Relaxed structures: Pnma SrCaSn(100) on F-43m BAs(110)

2 cells of SrCaSn(100) on 6 of BAs(110), with [001] along [001]; the film is strained by −0.5% and −1.4% in the plane and +0.8% along its normal. The learned potential PET-MAD placed the film on the substrate, for up to three pairs of terminations. DFT then relaxed up to 6 Å on each side of the interface, with the rest of the substrate held and the rest of the film rigid, and the same atoms of each slab alone.

The interface (84 As, 84 B, 24 Ca, 24 Sn and 24 Sr atoms), relaxed in r2SCAN+rVV10:
240
Lattice="0 9.5609 0 -10.1409 0 0 0 0 64" pbc="T T F"
As -6.764 1.116 7.697
As -3.384 1.116 7.697
As -0.003 1.116 7.697
As -6.764 5.897 7.697
As -3.384 5.897 7.697
As -0.003 5.897 7.697
B -8.454 2.119 8.223
B -5.073 2.119 8.223
B -1.693 2.119 8.223
B -8.454 6.899 8.223
B -5.073 6.899 8.223
B -1.693 6.899 8.223
As -8.451 3.611 9.538
As -5.071 3.611 9.538
As -1.69 3.611 9.538
B -6.762 4.776 9.523
B -3.381 4.776 9.523
B -0.001 4.776 9.523
As -8.451 8.392 9.538
As -5.071 8.392 9.538
As -1.69 8.392 9.538
B -6.762 9.556 9.523
B -3.381 9.556 9.523
B -0.001 9.556 9.523
As -10.138 1.188 11.224
As -6.758 1.188 11.224
As -3.378 1.188 11.224
B -8.448 2.383 11.241
B -5.068 2.383 11.241
B -1.688 2.383 11.241
As -10.138 5.969 11.224
As -6.758 5.969 11.224
As -3.378 5.969 11.224
B -8.448 7.164 11.241
B -5.068 7.164 11.241
B -1.688 7.164 11.241
B -6.761 0 12.916
B -3.38 0 12.916
B 0 0 12.916
As -8.451 3.585 12.916
As -5.07 3.585 12.916
As -1.69 3.585 12.916
B -6.761 4.78 12.916
B -3.38 4.78 12.916
B 0 4.78 12.916
As -8.451 8.366 12.916
As -5.07 8.366 12.916
As -1.69 8.366 12.916
As -6.761 1.195 14.606
As -3.38 1.195 14.606
As 0 1.195 14.606
B -8.451 2.39 14.606
B -5.07 2.39 14.606
B -1.69 2.39 14.606
As -6.761 5.976 14.606
As -3.38 5.976 14.606
As 0 5.976 14.606
B -8.451 7.171 14.606
B -5.07 7.171 14.606
B -1.69 7.171 14.606
B -6.761 0 16.297
B -3.38 0 16.297
B 0 0 16.297
As -8.451 3.585 16.297
As -5.07 3.585 16.297
As -1.69 3.585 16.297
B -6.761 4.78 16.297
B -3.38 4.78 16.297
B 0 4.78 16.297
As -8.451 8.366 16.297
As -5.07 8.366 16.297
As -1.69 8.366 16.297
As -6.761 1.195 17.987
As -3.38 1.195 17.987
As 0 1.195 17.987
B -8.451 2.39 17.987
B -5.07 2.39 17.987
B -1.69 2.39 17.987
As -6.761 5.976 17.987
As -3.38 5.976 17.987
As 0 5.976 17.987
B -8.451 7.171 17.987
B -5.07 7.171 17.987
B -1.69 7.171 17.987
B -6.761 0 19.677
B -3.38 0 19.677
B 0 0 19.677
As -8.451 3.585 19.677
As -5.07 3.585 19.677
As -1.69 3.585 19.677
B -6.761 4.78 19.677
B -3.38 4.78 19.677
B 0 4.78 19.677
As -8.451 8.366 19.677
As -5.07 8.366 19.677
As -1.69 8.366 19.677
As -6.761 1.195 21.367
As -3.38 1.195 21.367
As 0 1.195 21.367
B -8.451 2.39 21.367
B -5.07 2.39 21.367
B -1.69 2.39 21.367
As -6.761 5.976 21.367
As -3.38 5.976 21.367
As 0 5.976 21.367
B -8.451 7.171 21.367
B -5.07 7.171 21.367
B -1.69 7.171 21.367
B -6.761 0 23.057
B -3.38 0 23.057
B 0 0 23.057
As -8.451 3.585 23.057
As -5.07 3.585 23.057
As -1.69 3.585 23.057
B -6.761 4.78 23.057
B -3.38 4.78 23.057
B 0 4.78 23.057
As -8.451 8.366 23.057
As -5.07 8.366 23.057
As -1.69 8.366 23.057
As -6.761 1.195 24.747
As -3.38 1.195 24.747
As 0 1.195 24.747
B -8.451 2.39 24.747
B -5.07 2.39 24.747
B -1.69 2.39 24.747
As -6.761 5.976 24.747
As -3.38 5.976 24.747
As 0 5.976 24.747
B -8.451 7.171 24.747
B -5.07 7.171 24.747
B -1.69 7.171 24.747
As -8.453 3.597 26.436
As -5.069 3.597 26.436
As -1.69 3.594 26.433
B -3.381 4.781 26.422
B 0 4.781 26.422
As -8.446 8.341 26.448
As -5.075 8.341 26.448
B -10.138 9.536 26.423
B -6.761 9.538 26.415
B -3.383 9.536 26.423
B -6.761 4.788 26.478
As -1.69 8.35 26.451
As -3.373 1.215 28.107
As -0.008 1.214 28.107
As -6.761 1.251 28.082
B -8.466 2.396 28.092
B -5.056 2.396 28.092
B -1.69 2.38 28.078
B -8.43 7.144 28.137
B -5.091 7.144 28.137
B -1.69 7.16 28.144
As -3.38 5.965 28.156
As -0.001 5.965 28.156
As -6.761 5.938 28.256
B -6.761 9.367 29.425
B -3.376 9.359 29.528
B -0.005 9.36 29.528
B -10.136 4.499 29.553
B -3.386 4.499 29.553
As -8.426 3.474 29.905
As -5.097 3.474 29.905
As -1.691 3.457 29.92
As -8.421 8.38 29.892
As -5.101 8.38 29.891
B -6.761 4.69 29.981
As -1.691 8.312 29.971
Sr -9.583 6.382 31.786
Sr -3.944 6.382 31.786
Ca -9.817 2.578 32.245
Ca -3.71 2.578 32.247
Sn -6.763 4.752 32.743
Sn -1.693 4.662 33.645
Sn -9.358 9.45 33.73
Sn -4.17 9.449 33.73
Ca -6.764 7.807 34.032
Ca -1.694 7.773 34.42
Sr -6.764 1.942 34.998
Sr -1.694 1.835 35.48
Sr -9.277 5.343 35.745
Sr -4.252 5.343 35.745
Ca -9.26 9.062 36.851
Ca -4.269 9.062 36.851
Sn -6.764 7.307 37.556
Sn -1.694 7.307 37.556
Sn -9.3 2.526 37.804
Sn -4.229 2.526 37.804
Ca -6.764 4.261 38.541
Ca -1.694 4.261 38.541
Sr -6.764 0.542 39.614
Sr -1.694 0.542 39.614
Sr -9.3 6.63 39.986
Sr -4.229 6.63 39.986
Ca -9.3 2.91 41.059
Ca -4.229 2.91 41.059
Sn -6.764 4.646 41.797
Sn -1.694 4.646 41.797
Sn -9.299 9.426 42.044
Sn -4.229 9.426 42.044
Ca -6.764 7.691 42.782
Ca -1.694 7.691 42.782
Sr -6.764 1.849 43.855
Sr -1.694 1.849 43.855
Sr -9.3 5.322 44.226
Sr -4.229 5.322 44.226
Ca -9.299 9.042 45.299
Ca -4.229 9.042 45.299
Sn -6.764 7.307 46.037
Sn -1.694 7.307 46.037
Sn -9.3 2.526 46.284
Sn -4.229 2.526 46.284
Ca -6.764 4.261 47.022
Ca -1.694 4.261 47.022
Sr -6.764 0.542 48.095
Sr -1.694 0.542 48.095
Sr -9.3 6.63 48.466
Sr -4.229 6.63 48.466
Ca -9.3 2.91 49.539
Ca -4.229 2.91 49.539
Sn -6.764 4.646 50.277
Sn -1.694 4.646 50.277
Sn -9.299 9.426 50.525
Sn -4.229 9.426 50.525
Ca -6.765 7.673 51.236
Ca -1.695 7.673 51.236
Sr -6.762 1.829 52.341
Sr -1.692 1.829 52.341
Sr -9.298 5.279 52.779
Sr -4.228 5.279 52.779
Ca -9.298 8.918 53.738
Ca -4.228 8.918 53.738
Sn -6.765 7.247 54.394
Sn -1.695 7.247 54.394
Sn -9.299 2.431 54.998
Sn -4.228 2.431 54.998
Ca -6.768 4.413 55.651
Ca -1.697 4.413 55.651
Sr -6.764 0.485 56.261
Sr -1.694 0.485 56.261

The strained slab of Pnma SrCaSn(100) alone (24 Ca, 24 Sn and 24 Sr atoms), relaxed in r2SCAN+rVV10:
72
Lattice="0 9.5609 0 -10.1409 0 0 0 0 38.4" pbc="T T F"
Sr -9.304 6.667 6.976
Sr -4.234 6.667 6.976
Ca -9.308 2.741 7.577
Ca -4.236 2.741 7.576
Sn -6.769 4.723 8.241
Sn -1.697 4.724 8.239
Sn -9.303 9.473 8.847
Sn -4.236 9.473 8.847
Ca -6.768 7.801 9.5
Ca -1.697 7.805 9.499
Sr -6.767 1.883 10.454
Sr -1.697 1.883 10.459
Sr -9.305 5.322 10.904
Sr -4.229 5.322 10.904
Ca -9.304 9.041 12.007
Ca -4.235 9.041 12.007
Sn -6.769 7.286 12.719
Sn -1.698 7.286 12.719
Sn -9.304 2.506 12.967
Sn -4.234 2.506 12.967
Ca -6.769 4.241 13.704
Ca -1.698 4.241 13.704
Sr -6.769 0.522 14.777
Sr -1.698 0.522 14.777
Sr -9.304 6.61 15.149
Sr -4.234 6.61 15.149
Ca -9.304 2.89 16.221
Ca -4.234 2.89 16.221
Sn -6.769 4.625 16.959
Sn -1.698 4.625 16.959
Sn -9.304 9.406 17.207
Sn -4.234 9.406 17.207
Ca -6.769 7.671 17.944
Ca -1.698 7.671 17.944
Sr -6.769 1.829 19.017
Sr -1.698 1.829 19.017
Sr -9.304 5.302 19.389
Sr -4.234 5.302 19.389
Ca -9.304 9.021 20.462
Ca -4.234 9.021 20.462
Sn -6.769 7.286 21.2
Sn -1.698 7.286 21.2
Sn -9.304 2.506 21.447
Sn -4.234 2.506 21.447
Ca -6.769 4.241 22.185
Ca -1.698 4.241 22.185
Sr -6.769 0.522 23.257
Sr -1.698 0.522 23.257
Sr -9.304 6.61 23.629
Sr -4.234 6.61 23.629
Ca -9.304 2.89 24.702
Ca -4.234 2.89 24.702
Sn -6.769 4.625 25.44
Sn -1.698 4.625 25.44
Sn -9.304 9.406 25.687
Sn -4.234 9.406 25.687
Ca -6.77 7.653 26.399
Ca -1.699 7.653 26.399
Sr -6.766 1.809 27.503
Sr -1.696 1.809 27.503
Sr -9.303 5.258 27.942
Sr -4.232 5.258 27.942
Ca -9.303 8.897 28.901
Ca -4.232 8.897 28.901
Sn -6.77 7.227 29.556
Sn -1.699 7.227 29.556
Sn -9.303 2.411 30.161
Sn -4.233 2.411 30.161
Ca -6.772 4.393 30.814
Ca -1.702 4.393 30.814
Sr -6.768 0.465 31.424
Sr -1.698 0.465 31.424
